Relaxed crystal structures

Sr2Co2ScN3 (Cmcm), relaxed in r2SCAN:
{"group": "Cmcm", "cell": {"a": 4.224, "b": 34.831, "c": 3.659}, "sites": [["Sr", "4c", 0, 0.0612, 0.25], ["Sr", "4c", 0, 0.1724, 0.25], ["Co", "4c", 0, 0.3821, 0.25], ["Co", "4c", 0, 0.482, 0.25], ["Sc", "4c", 0, 0.2692, 0.25], ["N", "4c", 0, 0.3323, 0.25], ["N", "4c", 0, 0.4328, 0.25], ["N", "4c", 0, 0.7637, 0.25]]}

Sr2Co2ScN3 (C2/m), relaxed in r2SCAN:
{"group": "C2/m", "cell": {"a": 19.175, "b": 3.574, "c": 7.399, "beta": 101.31}, "sites": [["N", "2a", 0, 0, 0], ["N", "2c", 0, 0, 0.5], ["N", "4i", 0.1879, 0, 0.1435], ["N", "4i", 0.1918, 0, 0.5655], ["Co", "4i", 0.094, 0, 0.0747], ["Co", "4i", 0.0951, 0, 0.5257], ["Sc", "4i", 0.1957, 0.5, 0.3525], ["Sr", "4i", 0.1825, 0.5, 0.8437], ["Sr", "4i", -0.0038, 0.5, 0.2466]]}

Sr2Co2ScN3 (Cmc21), relaxed in r2SCAN:
{"group": "Cmc2_1", "cell": {"a": 3.536, "b": 27.863, "c": 5.403}, "sites": [["Sr", "4a", 0, 0.0492, 0], ["Sr", "4a", 0, 0.1456, 0.5014], ["N", "4a", 0, 0.048, 0.4998], ["N", "4a", 0, 0.1487, -0.002], ["Co", "4a", 0, 0.5483, 0.4999], ["Co", "4a", 0, 0.6463, -0.0042], ["Sc", "4a", 0, 0.2323, 0.0462], ["N", "4a", 0, 0.2349, 0.4333]]}

Sr2Co2ScN3 (P2/m), relaxed in r2SCAN:
{"group": "P2/m", "cell": {"a": 5.456, "b": 3.489, "c": 67.756, "beta": 88.8}, "sites": [["N", "1a", 0, 0, 0], ["N", "1e", 0.5, 0.5, 0], ["Sc", "2m", 0.6657, 0, 0.0185], ["Sc", "2n", 0.1673, 0.5, 0.0193], ["N", "2m", 0.3293, 0, 0.0374], ["N", "2n", 0.837, 0.5, 0.0382], ["Sc", "2m", 0.986, 0, 0.0572], ["Sc", "2n", 0.5101, 0.5, 0.0564], ["N", "2m", 0.6498, 0, 0.0741], ["N", "2n", 0.1807, 0.5, 0.0765], ["Sc", "2m", 0.3369, 0, 0.0893], ["N", "2m", 0.3444, 0, 0.1221], ["Co", "2n", 0.3444, 0.5, 0.1228], ["Sr", "2m", 0.8386, 0, 0.116], ["N", "2m", 0.8378, 0, 0.1576], ["Co", "2n", 0.8382, 0.5, 0.1574], ["Sr", "2m", 0.3369, 0, 0.1607], ["N", "2m", 0.3277, 0, 0.2001], ["Co", "2n", 0.3277, 0.5, 0.2001], ["Sr", "2m", 0.8278, 0, 0.199], ["N", "2m", 0.8178, 0, 0.2392], ["Co", "2n", 0.8179, 0.5, 0.2391], ["Sr", "2m", 0.3176, 0, 0.2398], ["N", "2m", 0.3074, 0, 0.2797], ["Co", "2n", 0.3074, 0.5, 0.2797], ["Sr", "2m", 0.8074, 0, 0.2795], ["N", "2m", 0.7971, 0, 0.3196], ["Co", "2n", 0.7971, 0.5, 0.3196], ["Sr", "2m", 0.297, 0, 0.3198], ["N", "2m", 0.2866, 0, 0.3598], ["Co", "2n", 0.2866, 0.5, 0.3598], ["Sr", "2m", 0.7866, 0, 0.3598], ["N", "2m", 0.7762, 0, 0.3998], ["Co", "2n", 0.7762, 0.5, 0.3998], ["Sr", "2m", 0.2761, 0, 0.3998], ["N", "2m", 0.2657, 0, 0.4399], ["Co", "2n", 0.2657, 0.5, 0.4399], ["Sr", "2m", 0.7657, 0, 0.4399], ["N", "2m", 0.7552, 0, 0.48], ["Co", "2n", 0.7552, 0.5, 0.48], ["Sr", "2m", 0.2552, 0, 0.48]]}

Sr2Co2ScN3 (Cmc21), relaxed in r2SCAN:
{"group": "Cmc2_1", "cell": {"a": 3.53, "b": 139.34, "c": 5.375}, "sites": [["Sr", "4a", 0, 0.0098, 0], ["N", "4a", 0, 0.0098, 0.5], ["Co", "4a", 0, 0.5098, 0.5], ["Sr", "4a", 0, 0.0293, 0.5], ["N", "4a", 0, 0.0293, 0], ["Co", "4a", 0, 0.5293, 0], ["Sr", "4a", 0, 0.0488, 0], ["N", "4a", 0, 0.0488, 0.5], ["Co", "4a", 0, 0.5488, 0.5], ["Sr", "4a", 0, 0.0683, 0.4999], ["N", "4a", 0, 0.0683, -0.0001], ["Co", "4a", 0, 0.5683, -0.0001], ["Sr", "4a", 0, 0.0879, -0.0001], ["N", "4a", 0, 0.0879, 0.4999], ["Co", "4a", 0, 0.5879, 0.4999], ["Sr", "4a", 0, 0.1074, 0.4999], ["N", "4a", 0, 0.1074, -0.0001], ["Co", "4a", 0, 0.6074, -0.0001], ["Sr", "4a", 0, 0.1269, -0.0002], ["N", "4a", 0, 0.1269, 0.4998], ["Co", "4a", 0, 0.6269, 0.4998], ["Sr", "4a", 0, 0.1464, 0.4997], ["N", "4a", 0, 0.1465, -0.0003], ["Co", "4a", 0, 0.6465, -0.0003], ["Sr", "4a", 0, 0.166, -0.0004], ["N", "4a", 0, 0.1658, 0.4992], ["Co", "4a", 0, 0.6659, 0.4993], ["Sr", "4a", 0, 0.1854, 0.5018], ["N", "4a", 0, 0.186, 0.9981], ["Co", "4a", 0, 0.6855, 0.9962], ["Sc", "4a", 0, 0.2028, 0.0494], ["N", "4a", 0, 0.2031, 0.4345], ["Sc", "4a", 0, 0.71, 0.5419], ["N", "4a", 0, 0.7098, 0.9441], ["Sc", "4a", 0, 0.7245, 0.0457], ["N", "4a", 0, 0.7246, 0.4425], ["Sc", "4a", 0, 0.2318, 0.5449], ["N", "4a", 0, 0.2318, 0.9436], ["Sc", "4a", 0, 0.2464, 0.0453], ["N", "4a", 0, 0.2464, 0.4432]]}

Sr2Co2ScN3 (P2/m), relaxed in r2SCAN:
{"group": "P2/m", "cell": {"a": 5.411, "b": 3.696, "c": 19.57, "beta": 88.72}, "sites": [["Sc", "1b", 0, 0.5, 0], ["Sc", "2m", 0.3869, 0, 0.066], ["N", "2m", 0.7508, 0, 0.0312], ["N", "2n", 0.2, 0.5, 0.1011], ["Co", "2n", 0.3978, 0.5, 0.1737], ["N", "2n", 0.6213, 0.5, 0.2377], ["Co", "2n", 0.8439, 0.5, 0.3022], ["N", "2n", 0.061, 0.5, 0.3686], ["Co", "2n", 0.2796, 0.5, 0.4345], ["N", "1h", 0.5, 0.5, 0.5], ["Sr", "2m", 0.8781, 0, 0.1623], ["Sr", "2m", 0.3363, 0, 0.3029], ["Sr", "2m", 0.7795, 0, 0.4339]]}

Sr2Co2ScN3 (P2/m), relaxed in r2SCAN:
{"group": "P2/m", "cell": {"a": 5.384, "b": 3.682, "c": 58.794, "beta": 89.29}, "sites": [["Sc", "1b", 0, 0.5, 0], ["N", "2m", 0.7536, 0, 0.01], ["Sc", "2m", 0.4037, 0, 0.0244], ["N", "2n", 0.1556, 0.5, 0.0345], ["Sc", "2m", 0.9125, 0, 0.0437], ["N", "2m", 0.5596, 0, 0.0579], ["Sc", "2n", 0.2917, 0.5, 0.0699], ["N", "2m", 0.0646, 0, 0.0784], ["Sc", "2m", 0.7051, 0, 0.0899], ["N", "2n", 0.5202, 0.5, 0.1024], ["Co", "2n", 0.7228, 0.5, 0.1264], ["Sr", "2m", 0.2006, 0, 0.1231], ["N", "2n", 0.948, 0.5, 0.148], ["Co", "2n", 0.1724, 0.5, 0.1696], ["Sr", "2m", 0.6648, 0, 0.1697], ["N", "2n", 0.3923, 0.5, 0.1918], ["Co", "2n", 0.6137, 0.5, 0.2139], ["Sr", "2m", 0.113, 0, 0.2137], ["N", "2n", 0.8362, 0.5, 0.2358], ["Co", "2n", 0.0582, 0.5, 0.2578], ["Sr", "2m", 0.5579, 0, 0.2578], ["N", "2n", 0.2801, 0.5, 0.2799], ["Co", "2n", 0.5021, 0.5, 0.3019], ["Sr", "2m", 0.0021, 0, 0.3019], ["N", "2n", 0.7241, 0.5, 0.3239], ["Co", "2n", 0.9461, 0.5, 0.3459], ["Sr", "2m", 0.4461, 0, 0.3459], ["N", "2n", 0.1681, 0.5, 0.3679], ["Co", "2n", 0.3901, 0.5, 0.3899], ["Sr", "2m", 0.8901, 0, 0.3899], ["N", "2n", 0.6121, 0.5, 0.4119], ["Co", "2n", 0.8341, 0.5, 0.434], ["Sr", "2m", 0.334, 0, 0.434], ["N", "2n", 0.056, 0.5, 0.456], ["Co", "2n", 0.278, 0.5, 0.478], ["Sr", "2m", 0.778, 0, 0.478], ["N", "1h", 0.5, 0.5, 0.5]]}

Sr2Co2ScN3 (Pmc21), relaxed in r2SCAN:
{"group": "Pmc2_1", "cell": {"a": 3.531, "b": 27.885, "c": 5.384}, "sites": [["Sr", "2a", 0, 0.0489, 0.0001], ["Sr", "2a", 0, 0.146, 0.5002], ["Sr", "2a", 0, 0.2441, 0.0003], ["Sr", "2a", 0, 0.3409, 0.4983], ["Co", "2b", 0.5, 0.0486, 0.5001], ["Co", "2b", 0.5, 0.1465, 0.0002], ["Co", "2b", 0.5, 0.2434, 0.5005], ["Co", "2b", 0.5, 0.3415, 0.0039], ["Sc", "2a", 0, 0.4277, 0.9512], ["Sc", "2b", 0.5, 0.4638, 0.4578], ["N", "2a", 0, 0.0486, 0.5001], ["N", "2a", 0, 0.1466, 0.0002], ["N", "2a", 0, 0.2431, 0.5007], ["N", "2a", 0, 0.3439, 1.002], ["N", "2a", 0, 0.4294, 0.566], ["N", "2b", 0.5, 0.4625, 0.0574]]}

Sr2Co2ScN3 (C2/m), relaxed in r2SCAN:
{"group": "C2/m", "cell": {"a": 135.318, "b": 3.474, "c": 5.433, "beta": 90.09}, "sites": [["Sr", "4i", 0.01, 0, 0.2504], ["N", "4i", 0.01, 0, 0.7504], ["Co", "4i", 0.5102, 0, 0.7504], ["Sr", "4i", 0.0301, 0, 0.7511], ["N", "4i", 0.0301, 0, 0.2511], ["Co", "4i", 0.5301, 0, 0.2511], ["Sr", "4i", 0.0502, 0, 0.2519], ["N", "4i", 0.0502, 0, 0.7519], ["Co", "4i", 0.5503, 0, 0.7519], ["Sr", "4i", 0.0703, 0, 0.7526], ["N", "4i", 0.0703, 0, 0.2526], ["Co", "4i", 0.5703, 0, 0.2526], ["Sr", "4i", 0.0903, 0, 0.2534], ["N", "4i", 0.0904, 0, 0.7534], ["Co", "4i", 0.5904, 0, 0.7534], ["Sr", "4i", 0.1104, 0, 0.7543], ["N", "4i", 0.1105, 0, 0.2543], ["Co", "4i", 0.6106, 0, 0.2543], ["Sr", "4i", 0.1304, 0, 0.2553], ["N", "4i", 0.1306, 0, 0.7552], ["Co", "4i", 0.6306, 0, 0.7552], ["Sr", "4i", 0.1504, 0, 0.7564], ["N", "4i", 0.1508, 0, 0.2563], ["Co", "4i", 0.6509, 0, 0.2564], ["Sr", "4i", 0.1702, 0, 0.2571], ["N", "4i", 0.1708, 0, 0.7573], ["Co", "4i", 0.6708, 0, 0.7573], ["Sr", "4i", 0.1908, 0, 0.752], ["Co", "4i", 0.6979, 0, 0.2426], ["N", "4i", 0.2014, 0, 0.3713], ["N", "4i", 0.7033, 0, 0.9057], ["Sc", "4i", 0.2121, 0, 0.0588], ["Sc", "4i", 0.7122, 0, 0.5771], ["N", "4i", 0.2212, 0, 0.7299], ["N", "4i", 0.7218, 0, 0.2426], ["Sc", "4i", 0.2309, 0, 0.4053], ["Sc", "4i", 0.7312, 0, 0.9113], ["N", "4i", 0.2403, 0, 0.0748], ["N", "4i", 0.7407, 0, 0.583], ["Sc", "4i", 0.2499, 0, 0.7473]]}
